Relaxed structures from a DFT study of these cases:
- a 2-atom Cu cluster on bare WC(0001), ending in W
- a single Cu adatom on bare WC(0001), ending in W
- a 3-atom Cu cluster on bare WC(0001), ending in W
- a 4-atom Cu cluster on bare WC(0001), ending in W
- a 5-atom Cu cluster on bare WC(0001), ending in W
- a 6-atom Cu cluster on bare WC(0001), ending in W

They can include metastable forms and reference structures, such as a clean host or a free molecule. Learned potentials proposed many of the starting structures, and made any amorphous part.

A slab (C36Cu6W48), relaxed in r2SCAN+rVV10 with the first 36 atoms held:
90
Lattice="10.0706 0 0 -5.0353 8.7213 0 0 0 27" pbc="T T F"
W 0 0 2
W 5.035 0 2
W 2.518 1.454 2
W 7.553 1.454 2
W 0 2.907 2
W 5.035 2.907 2
W -2.518 4.361 2
W 2.518 4.361 2
W 0 5.814 2
W 5.035 5.814 2
W -2.518 7.268 2
W 2.518 7.268 2
C 1.678 0 3.416
C 6.714 0 3.416
C -0.839 1.454 3.416
C 4.196 1.454 3.416
C 1.678 2.907 3.416
C 6.714 2.907 3.416
C -0.839 4.361 3.416
C 4.196 4.361 3.416
C -3.357 5.814 3.416
C 1.678 5.814 3.416
C -0.839 7.268 3.416
C 4.196 7.268 3.416
W 0 0 4.833
W 5.035 0 4.833
W 2.518 1.454 4.833
W 7.553 1.454 4.833
W 0 2.907 4.833
W 5.035 2.907 4.833
W -2.518 4.361 4.833
W 2.518 4.361 4.833
W 0 5.814 4.833
W 5.035 5.814 4.833
W -2.518 7.268 4.833
W 2.518 7.268 4.833
C 1.678 0 6.254
C 6.714 0 6.252
C -0.839 1.454 6.252
C 4.196 1.453 6.252
C 1.678 2.907 6.252
C 6.714 2.907 6.254
C -0.839 4.36 6.252
C 4.196 4.361 6.252
C 1.679 5.814 6.254
C 6.712 5.814 6.252
C -0.839 7.269 6.252
C 4.196 7.268 6.252
W -0.001 0.002 7.667
W 2.516 1.456 7.667
W 7.552 1.452 7.667
W -0.001 2.908 7.669
W 5.034 2.905 7.667
W 2.52 4.361 7.667
W 7.551 4.358 7.667
W 0.003 5.814 7.667
W 5.036 5.814 7.669
W -2.519 7.27 7.667
W 2.52 7.268 7.667
W -0.001 8.72 7.669
C 1.672 0.012 9.098
C 4.196 1.45 9.102
C -0.84 1.458 9.102
C 1.675 2.91 9.102
C 6.707 2.896 9.098
C -0.834 4.353 9.095
C 4.2 4.363 9.102
C 1.692 5.815 9.098
C 6.704 5.815 9.095
C -0.834 7.276 9.094
C 4.2 7.267 9.102
C 1.675 8.719 9.102
W 5.043 0.013 10.478
W 10.049 0.018 10.462
W 7.548 1.426 10.462
W 2.513 1.481 10.462
W 0.008 2.894 10.479
W 5.014 2.889 10.462
W 7.541 4.34 10.467
W 2.544 4.351 10.462
W 0.023 5.815 10.467
W 5.02 5.814 10.479
W -2.529 7.288 10.467
W 2.544 7.278 10.462
Cu 6.882 3.199 12.476
Cu -0.956 4.563 12.498
Cu -3.123 5.814 12.498
Cu 1.341 5.813 12.477
Cu -0.956 7.065 12.498
Cu -3.189 8.429 12.477

A slab (C36Cu6W48), relaxed in r2SCAN+rVV10 with the first 36 atoms held:
90
Lattice="10.0706 0 0 -5.0353 8.7213 0 0 0 27" pbc="T T F"
W 0 0 2
W 5.035 0 2
W 2.518 1.454 2
W 7.553 1.454 2
W 0 2.907 2
W 5.035 2.907 2
W -2.518 4.361 2
W 2.518 4.361 2
W 0 5.814 2
W 5.035 5.814 2
W -2.518 7.268 2
W 2.518 7.268 2
C 1.678 0 3.416
C 6.714 0 3.416
C -0.839 1.454 3.416
C 4.196 1.454 3.416
C 1.678 2.907 3.416
C 6.714 2.907 3.416
C -0.839 4.361 3.416
C 4.196 4.361 3.416
C -3.357 5.814 3.416
C 1.678 5.814 3.416
C -0.839 7.268 3.416
C 4.196 7.268 3.416
W 0 0 4.833
W 5.035 0 4.833
W 2.518 1.454 4.833
W 7.553 1.454 4.833
W 0 2.907 4.833
W 5.035 2.907 4.833
W -2.518 4.361 4.833
W 2.518 4.361 4.833
W 0 5.814 4.833
W 5.035 5.814 4.833
W -2.518 7.268 4.833
W 2.518 7.268 4.833
C -0.84 4.361 6.249
C 1.678 0.001 6.255
C 6.714 0 6.255
C 4.197 1.454 6.254
C 9.23 1.453 6.254
C 1.679 2.907 6.255
C 6.712 2.906 6.254
C 4.196 4.361 6.256
C -3.359 5.816 6.252
C 1.681 5.813 6.253
C -0.839 7.269 6.252
C 4.197 7.268 6.255
W 0.002 0 7.669
W 2.521 1.453 7.668
W 7.552 1.454 7.668
W -0.001 2.908 7.665
W 5.035 2.908 7.67
W 2.518 4.357 7.672
W 7.548 4.365 7.659
W -0.002 5.814 7.66
W 5.033 5.815 7.67
W -2.516 7.268 7.665
W 2.517 7.264 7.668
W 0.004 8.72 7.669
C -0.838 1.46 9.092
C 4.213 1.452 9.096
C 1.675 2.908 9.118
C 6.706 2.919 9.1
C -0.849 4.375 9.077
C 4.198 4.359 9.111
C -3.36 5.823 9.096
C 1.67 5.802 9.092
C -0.835 7.267 9.102
C 4.196 7.262 9.101
C -3.345 8.719 9.097
C 1.677 8.708 9.11
W -2.526 4.397 10.444
W -0.01 5.804 10.445
W 0.017 0.002 10.487
W 2.577 1.43 10.455
W 7.557 1.481 10.484
W 5.024 2.922 10.477
W -0.043 2.958 10.456
W 2.517 4.361 10.481
W 5.031 5.803 10.477
W 2.498 7.208 10.459
W -2.501 7.257 10.464
W -0.001 8.706 10.475
Cu 1.521 2.661 12.408
Cu 1.391 0.127 12.503
Cu 7.009 0.128 12.469
Cu 9.22 1.337 12.542
Cu 6.947 2.67 12.49
Cu 4.206 7.541 12.483

A slab (C36Cu6W48), relaxed in r2SCAN+rVV10 with the first 36 atoms held:
90
Lattice="10.0706 0 0 -5.0353 8.7213 0 0 0 27" pbc="T T F"
W 0 0 2
W 5.035 0 2
W 2.518 1.454 2
W 7.553 1.454 2
W 0 2.907 2
W 5.035 2.907 2
W -2.518 4.361 2
W 2.518 4.361 2
W 0 5.814 2
W 5.035 5.814 2
W -2.518 7.268 2
W 2.518 7.268 2
C 1.678 0 3.416
C 6.714 0 3.416
C -0.839 1.454 3.416
C 4.196 1.454 3.416
C 1.678 2.907 3.416
C 6.714 2.907 3.416
C -0.839 4.361 3.416
C 4.196 4.361 3.416
C -3.357 5.814 3.416
C 1.678 5.814 3.416
C -0.839 7.268 3.416
C 4.196 7.268 3.416
W 0 0 4.833
W 5.035 0 4.833
W 2.518 1.454 4.833
W 7.553 1.454 4.833
W 0 2.907 4.833
W 5.035 2.907 4.833
W -2.518 4.361 4.833
W 2.518 4.361 4.833
W 0 5.814 4.833
W 5.035 5.814 4.833
W -2.518 7.268 4.833
W 2.518 7.268 4.833
C 1.679 0 6.255
C 6.712 0 6.254
C -0.839 1.454 6.255
C 4.197 1.454 6.255
C 1.678 2.906 6.252
C 6.713 2.908 6.255
C -0.84 4.359 6.252
C 4.197 4.361 6.254
C -3.357 5.816 6.255
C 1.678 5.814 6.251
C -0.84 7.269 6.254
C 4.197 7.266 6.255
W 0.002 0 7.668
W 5.036 0 7.671
W 2.52 1.455 7.667
W 7.552 1.455 7.668
W 0 2.906 7.669
W 5.035 2.91 7.669
W -2.518 4.364 7.667
W 2.517 4.359 7.662
W -0.002 5.813 7.662
W 5.035 5.815 7.671
W -2.515 7.269 7.669
W 2.515 7.264 7.667
C 1.696 0.003 9.099
C -0.836 1.46 9.104
C 4.199 1.458 9.105
C 1.679 2.907 9.1
C 6.707 2.924 9.099
C -0.839 4.361 9.1
C 4.194 4.363 9.105
C -3.355 5.819 9.105
C 1.67 5.799 9.087
C -0.836 7.267 9.105
C 4.188 7.254 9.103
C 1.67 8.708 9.103
W 2.514 4.349 10.446
W -0.009 5.806 10.446
W 2.546 1.468 10.463
W 7.531 1.475 10.46
W 0.019 2.94 10.475
W 5.02 2.923 10.47
W -2.519 4.393 10.463
W 5.035 5.805 10.485
W 2.488 7.216 10.461
W -2.496 7.262 10.47
W -5.006 8.713 10.46
W -0.008 8.717 10.484
Cu 9.156 1.323 12.447
Cu 1.326 0.028 12.509
Cu 6.914 0.059 12.48
Cu 6.915 2.616 12.51
Cu 4.145 7.473 12.481
Cu 8.475 0.151 14.292

A slab (C36Cu6W48), relaxed in r2SCAN+rVV10 with the first 36 atoms held:
90
Lattice="10.0706 0 0 -5.0353 8.7213 0 0 0 27" pbc="T T F"
W 0 0 2
W 5.035 0 2
W 2.518 1.454 2
W 7.553 1.454 2
W 0 2.907 2
W 5.035 2.907 2
W -2.518 4.361 2
W 2.518 4.361 2
W 0 5.814 2
W 5.035 5.814 2
W -2.518 7.268 2
W 2.518 7.268 2
C 1.678 0 3.416
C 6.714 0 3.416
C -0.839 1.454 3.416
C 4.196 1.454 3.416
C 1.678 2.907 3.416
C 6.714 2.907 3.416
C -0.839 4.361 3.416
C 4.196 4.361 3.416
C -3.357 5.814 3.416
C 1.678 5.814 3.416
C -0.839 7.268 3.416
C 4.196 7.268 3.416
W 0 0 4.833
W 5.035 0 4.833
W 2.518 1.454 4.833
W 7.553 1.454 4.833
W 0 2.907 4.833
W 5.035 2.907 4.833
W -2.518 4.361 4.833
W 2.518 4.361 4.833
W 0 5.814 4.833
W 5.035 5.814 4.833
W -2.518 7.268 4.833
W 2.518 7.268 4.833
C 1.679 0 6.256
C 6.713 0 6.256
C -0.839 1.455 6.255
C 4.195 1.452 6.254
C 1.678 2.906 6.255
C 6.714 2.907 6.252
C -0.837 4.361 6.254
C 4.195 4.362 6.252
C -3.357 5.815 6.253
C 1.679 5.815 6.256
C -0.838 7.268 6.254
C 4.195 7.268 6.256
W 0.001 0 7.668
W 5.035 0 7.671
W 2.519 1.453 7.669
W 7.551 1.457 7.667
W -0.001 2.906 7.67
W 5.033 2.909 7.66
W -2.518 4.363 7.662
W 2.517 4.359 7.667
W 0 5.813 7.669
W 5.035 5.814 7.667
W -2.514 7.267 7.666
W 2.517 7.266 7.671
C 6.704 0.014 9.105
C -0.846 1.466 9.105
C 4.197 1.452 9.105
C 1.68 2.905 9.104
C 6.705 2.924 9.088
C -0.84 4.361 9.104
C 4.197 4.362 9.097
C -3.357 5.813 9.098
C 1.674 5.802 9.102
C -0.835 7.268 9.105
C 4.2 7.261 9.103
C -3.343 8.718 9.1
W 5.027 2.916 10.44
W -2.518 4.371 10.447
W 5.026 0.008 10.482
W 2.533 1.462 10.471
W 7.514 1.501 10.462
W 0.003 2.919 10.481
W 2.518 4.328 10.461
W -0.017 5.8 10.467
W 5.058 5.784 10.469
W -2.493 7.252 10.461
W 2.503 7.254 10.486
W -5.006 8.716 10.457
Cu 9.183 1.283 12.446
Cu 1.854 6.061 12.49
Cu 4.073 7.374 12.479
Cu 1.94 8.624 12.506
Cu -3.669 8.699 12.517
Cu 4.718 8.669 14.285

A slab (C36Cu6W48), relaxed in RPBE with the first 36 atoms held:
90
Lattice="10.0706 0 0 -5.0353 8.7213 0 0 0 27" pbc="T T F"
W 0 0 2
W 5.035 0 2
W 2.518 1.454 2
W 7.553 1.454 2
W 0 2.907 2
W 5.035 2.907 2
W -2.518 4.361 2
W 2.518 4.361 2
W 0 5.814 2
W 5.035 5.814 2
W -2.518 7.268 2
W 2.518 7.268 2
C 1.678 0 3.416
C 6.714 0 3.416
C -0.839 1.454 3.416
C 4.196 1.454 3.416
C 1.678 2.907 3.416
C 6.714 2.907 3.416
C -0.839 4.361 3.416
C 4.196 4.361 3.416
C -3.357 5.814 3.416
C 1.678 5.814 3.416
C -0.839 7.268 3.416
C 4.196 7.268 3.416
W 0 0 4.833
W 5.035 0 4.833
W 2.518 1.454 4.833
W 7.553 1.454 4.833
W 0 2.907 4.833
W 5.035 2.907 4.833
W -2.518 4.361 4.833
W 2.518 4.361 4.833
W 0 5.814 4.833
W 5.035 5.814 4.833
W -2.518 7.268 4.833
W 2.518 7.268 4.833
C 1.678 0 6.274
C 6.713 0 6.274
C 4.196 1.454 6.272
C 9.23 1.453 6.275
C 1.679 2.908 6.273
C 6.712 2.905 6.273
C -0.84 4.361 6.268
C 4.196 4.361 6.273
C -3.358 5.816 6.269
C 1.681 5.814 6.271
C -0.839 7.269 6.269
C 4.198 7.268 6.273
W 0.001 0.001 7.708
W 5.037 -0.001 7.703
W 2.519 1.454 7.705
W 7.551 1.453 7.708
W -0.001 2.908 7.703
W 5.034 2.907 7.705
W 2.519 4.359 7.705
W 7.549 4.363 7.695
W 0 5.815 7.695
W 5.035 5.814 7.703
W -2.516 7.267 7.7
W 2.518 7.266 7.704
C 4.206 1.452 9.149
C -0.846 4.372 9.133
C -3.358 5.819 9.146
C 1.673 5.806 9.144
C -0.84 1.456 9.155
C 1.677 2.911 9.166
C 6.707 2.915 9.153
C 4.199 4.359 9.159
C -0.837 7.268 9.152
C 4.199 7.263 9.154
C -3.349 8.717 9.151
C 1.674 8.712 9.162
W 2.564 1.438 10.525
W 5.022 2.919 10.541
W -0.031 2.952 10.529
W -2.522 4.392 10.511
W 2.52 4.364 10.542
W -0.009 5.807 10.511
W 5.035 5.802 10.539
W 2.503 7.217 10.525
W -2.503 7.253 10.528
W -0.005 8.708 10.539
W 7.548 1.48 10.567
W -5.016 8.714 10.569
Cu 1.426 0.108 12.648
Cu 6.964 0.111 12.613
Cu 1.554 2.707 12.557
Cu 6.922 2.697 12.636
Cu 4.211 7.493 12.627
Cu 9.221 1.35 12.693

A slab (C36Cu6W48), relaxed in PBEsol with the first 36 atoms held:
90
Lattice="10.0706 0 0 -5.0353 8.7213 0 0 0 27" pbc="T T F"
W 0 0 2
W 5.035 0 2
W 2.518 1.454 2
W 7.553 1.454 2
W 0 2.907 2
W 5.035 2.907 2
W -2.518 4.361 2
W 2.518 4.361 2
W 0 5.814 2
W 5.035 5.814 2
W -2.518 7.268 2
W 2.518 7.268 2
C 1.678 0 3.416
C 6.714 0 3.416
C -0.839 1.454 3.416
C 4.196 1.454 3.416
C 1.678 2.907 3.416
C 6.714 2.907 3.416
C -0.839 4.361 3.416
C 4.196 4.361 3.416
C -3.357 5.814 3.416
C 1.678 5.814 3.416
C -0.839 7.268 3.416
C 4.196 7.268 3.416
W 0 0 4.833
W 5.035 0 4.833
W 2.518 1.454 4.833
W 7.553 1.454 4.833
W 0 2.907 4.833
W 5.035 2.907 4.833
W -2.518 4.361 4.833
W 2.518 4.361 4.833
W 0 5.814 4.833
W 5.035 5.814 4.833
W -2.518 7.268 4.833
W 2.518 7.268 4.833
C 1.679 0.001 6.249
C 6.714 -0.001 6.25
C -0.84 1.453 6.248
C 4.197 1.454 6.249
C 1.679 2.907 6.25
C 6.712 2.907 6.248
C -0.84 4.361 6.244
C 4.196 4.361 6.25
C -3.358 5.817 6.247
C 1.681 5.813 6.248
C -0.839 7.269 6.246
C 4.197 7.267 6.248
W 0.002 0 7.66
W 2.522 1.454 7.661
W 7.552 1.454 7.659
W -0.001 2.909 7.657
W 5.035 2.908 7.663
W 2.517 4.357 7.664
W 7.548 4.367 7.653
W -0.002 5.815 7.653
W 5.033 5.814 7.662
W -2.516 7.269 7.659
W 2.517 7.263 7.661
W 0.004 8.72 7.662
C 1.69 -0.001 9.085
C -0.836 1.459 9.079
C 4.213 1.452 9.086
C 1.673 2.906 9.106
C 6.706 2.92 9.088
C -0.849 4.374 9.067
C 4.198 4.358 9.1
C -3.361 5.824 9.085
C 1.67 5.801 9.082
C -0.835 7.269 9.092
C 4.195 7.262 9.088
C 1.678 8.707 9.097
W 2.576 1.431 10.441
W -0.043 2.957 10.441
W -2.526 4.397 10.429
W -0.011 5.805 10.428
W 2.499 7.207 10.443
W -2.502 7.258 10.447
W 7.557 1.481 10.458
W 5.026 2.921 10.461
W 2.516 4.358 10.463
W 5.03 5.804 10.459
W -5.019 8.72 10.462
W 0.002 8.707 10.458
Cu 7.012 0.126 12.443
Cu 1.519 2.66 12.388
Cu 1.389 0.126 12.479
Cu 9.22 1.338 12.515
Cu 6.95 2.667 12.465
Cu 4.205 7.541 12.457

A slab (C36Cu6W48), relaxed in RPBE with the first 36 atoms held:
90
Lattice="10.0706 0 0 -5.0353 8.7213 0 0 0 27" pbc="T T F"
W 0 0 2
W 5.035 0 2
W 2.518 1.454 2
W 7.553 1.454 2
W 0 2.907 2
W 5.035 2.907 2
W -2.518 4.361 2
W 2.518 4.361 2
W 0 5.814 2
W 5.035 5.814 2
W -2.518 7.268 2
W 2.518 7.268 2
C 1.678 0 3.416
C 6.714 0 3.416
C -0.839 1.454 3.416
C 4.196 1.454 3.416
C 1.678 2.907 3.416
C 6.714 2.907 3.416
C -0.839 4.361 3.416
C 4.196 4.361 3.416
C -3.357 5.814 3.416
C 1.678 5.814 3.416
C -0.839 7.268 3.416
C 4.196 7.268 3.416
W 0 0 4.833
W 5.035 0 4.833
W 2.518 1.454 4.833
W 7.553 1.454 4.833
W 0 2.907 4.833
W 5.035 2.907 4.833
W -2.518 4.361 4.833
W 2.518 4.361 4.833
W 0 5.814 4.833
W 5.035 5.814 4.833
W -2.518 7.268 4.833
W 2.518 7.268 4.833
C 1.678 0 6.274
C 6.713 0 6.274
C -0.84 1.453 6.275
C 4.197 1.454 6.273
C 1.677 2.906 6.271
C 6.714 2.907 6.274
C -0.84 4.359 6.271
C 4.197 4.361 6.272
C -3.357 5.815 6.273
C 1.679 5.815 6.27
C -0.839 7.269 6.272
C 4.197 7.267 6.274
W 0.001 0 7.708
W 5.036 0 7.705
W 2.519 1.454 7.701
W 7.553 1.454 7.708
W -0.001 2.906 7.705
W 5.035 2.909 7.703
W -2.518 4.363 7.701
W 2.517 4.359 7.696
W -0.001 5.813 7.696
W 5.035 5.815 7.706
W -2.516 7.268 7.703
W 2.516 7.266 7.704
C 1.672 5.803 9.14
C 1.691 0.002 9.152
C -0.839 1.455 9.167
C 4.197 1.457 9.155
C 1.678 2.907 9.151
C 6.709 2.919 9.153
C -0.839 4.36 9.151
C 4.195 4.363 9.155
C -3.355 5.817 9.155
C -0.837 7.268 9.154
C 4.191 7.258 9.16
C 1.672 8.712 9.16
W 2.542 1.468 10.527
W 7.528 1.478 10.545
W 0.018 2.939 10.542
W 5.018 2.921 10.533
W -2.518 4.389 10.527
W 2.516 4.351 10.51
W -0.008 5.807 10.51
W 5.037 5.802 10.549
W 2.49 7.22 10.531
W -2.497 7.26 10.533
W -5.002 8.712 10.545
W -0.012 8.717 10.549
Cu 1.383 0.019 12.648
Cu 6.877 0.04 12.627
Cu 9.167 1.343 12.607
Cu 6.878 2.66 12.648
Cu 4.149 7.43 12.627
Cu 8.465 0.127 14.521

A slab (C36Cu6W48), relaxed in PBEsol with the first 36 atoms held:
90
Lattice="10.0706 0 0 -5.0353 8.7213 0 0 0 27" pbc="T T F"
W 0 0 2
W 5.035 0 2
W 2.518 1.454 2
W 7.553 1.454 2
W 0 2.907 2
W 5.035 2.907 2
W -2.518 4.361 2
W 2.518 4.361 2
W 0 5.814 2
W 5.035 5.814 2
W -2.518 7.268 2
W 2.518 7.268 2
C 1.678 0 3.416
C 6.714 0 3.416
C -0.839 1.454 3.416
C 4.196 1.454 3.416
C 1.678 2.907 3.416
C 6.714 2.907 3.416
C -0.839 4.361 3.416
C 4.196 4.361 3.416
C -3.357 5.814 3.416
C 1.678 5.814 3.416
C -0.839 7.268 3.416
C 4.196 7.268 3.416
W 0 0 4.833
W 5.035 0 4.833
W 2.518 1.454 4.833
W 7.553 1.454 4.833
W 0 2.907 4.833
W 5.035 2.907 4.833
W -2.518 4.361 4.833
W 2.518 4.361 4.833
W 0 5.814 4.833
W 5.035 5.814 4.833
W -2.518 7.268 4.833
W 2.518 7.268 4.833
C 1.679 0 6.249
C 6.712 0 6.249
C -0.839 1.454 6.248
C 4.197 1.454 6.249
C 1.678 2.906 6.246
C 6.713 2.908 6.249
C -0.84 4.36 6.246
C 4.197 4.361 6.248
C -3.357 5.816 6.249
C 1.678 5.814 6.246
C -0.839 7.269 6.248
C 4.197 7.266 6.249
W 0.002 0 7.659
W 5.035 0 7.664
W 2.521 1.455 7.66
W 7.552 1.455 7.659
W 0 2.907 7.66
W 5.034 2.91 7.662
W -2.519 4.364 7.66
W 2.518 4.358 7.654
W -0.002 5.813 7.654
W 5.035 5.815 7.664
W -2.515 7.268 7.661
W 2.515 7.263 7.659
C 1.697 0.003 9.085
C -0.836 1.46 9.088
C 4.201 1.457 9.094
C 1.679 2.906 9.087
C 6.707 2.924 9.085
C -0.841 4.361 9.087
C 4.194 4.364 9.093
C -3.356 5.82 9.095
C 1.669 5.798 9.074
C -0.836 7.268 9.093
C 4.188 7.255 9.09
C 1.672 8.708 9.09
W 2.543 1.467 10.447
W 7.535 1.475 10.438
W 2.515 4.348 10.427
W -2.519 4.39 10.447
W -0.009 5.806 10.427
W 2.485 7.211 10.445
W -5.007 8.717 10.438
W 0.018 2.938 10.455
W 5.021 2.923 10.453
W 5.035 5.808 10.467
W -2.497 7.263 10.453
W -0.006 8.718 10.467
Cu 6.92 0.057 12.447
Cu 9.17 1.348 12.425
Cu 4.142 7.477 12.447
Cu 1.338 0.03 12.474
Cu 6.91 2.627 12.474
Cu 8.473 0.144 14.255
